Relaxed point defects in Be2ISb (I-42d)

Each is one defect in a periodic cell, named by the atoms that it adds and removes. Nearby atoms may have rearranged, and its site needn't be the most stable one. Unless it was free, the lattice is the bulk crystal's, which may come from another functional.

One Be vacancy (Be31I16Sb16), relaxed in r2SCAN:
63
Lattice="-11.5403 0 0 0 -11.5403 0 17.3105 17.3105 11.6108" pbc="T T T"
Sb -2.855 -8.64 0.006
I -5.831 -5.826 0.028
I 0.087 -5.875 0.084
Sb -8.536 -9.046 0.387
Be -7.373 -1.364 1.289
Be -1.661 -1.441 1.366
Be -1.661 -7.214 1.537
Be -4.195 -4.328 1.451
Be 1.768 -4.328 1.451
Be -4.035 1.443 1.451
Be -7.373 -7.291 1.614
Sb 3.005 0.391 2.516
I 0.087 -2.78 2.819
Sb -2.901 -5.699 2.906
I -5.831 -2.829 2.875
Sb -2.855 -0.015 2.896
Sb 2.905 -5.774 2.964
I -5.648 2.93 2.989
I -0.09 2.963 2.981
Be 1.126 -0.669 3.718
Be -4.358 -1.221 4.302
Be -1.462 1.326 4.334
Be 4.375 1.322 4.295
Be 1.328 4.583 4.318
Be -4.253 4.593 4.424
Be -1.54 -4.536 4.466
Be 4.279 -4.545 4.493
Sb 0.05 0.045 5.698
I 8.648 -2.851 5.816
Sb 5.728 -0.028 5.772
I 2.9 2.914 5.77
I 8.654 2.909 5.823
Sb -0.003 5.833 5.84
Sb 5.816 5.793 5.853
I 2.945 8.64 5.905
Be 1.274 1.488 7.146
Be 7.011 1.388 7.234
Be 10.36 10.139 7.197
Be 4.569 4.319 7.256
Be 10.34 4.337 7.258
Be 1.241 7.267 7.279
Be 4.59 10.057 7.317
Be 7.044 7.167 7.367
I 8.715 11.556 8.609
Sb 5.767 2.822 8.674
Sb 11.587 2.862 8.66
I 2.884 5.747 8.69
I 8.67 5.741 8.743
Sb 11.498 8.683 8.741
I 2.878 11.506 8.698
Sb 5.82 8.61 8.815
Be 4.231 13.191 10.047
Be 10.049 13.2 10.021
Be 13.057 4.062 10.089
Be 7.098 4.073 10.196
Be 4.308 7.329 10.179
Be 10.145 7.333 10.219
Be 12.952 9.876 10.212
Be 6.896 9.324 10.796
I 5.68 5.692 11.532
I 11.663 5.725 11.525
Sb 8.675 14.429 11.55
Sb 14.409 14.354 11.607
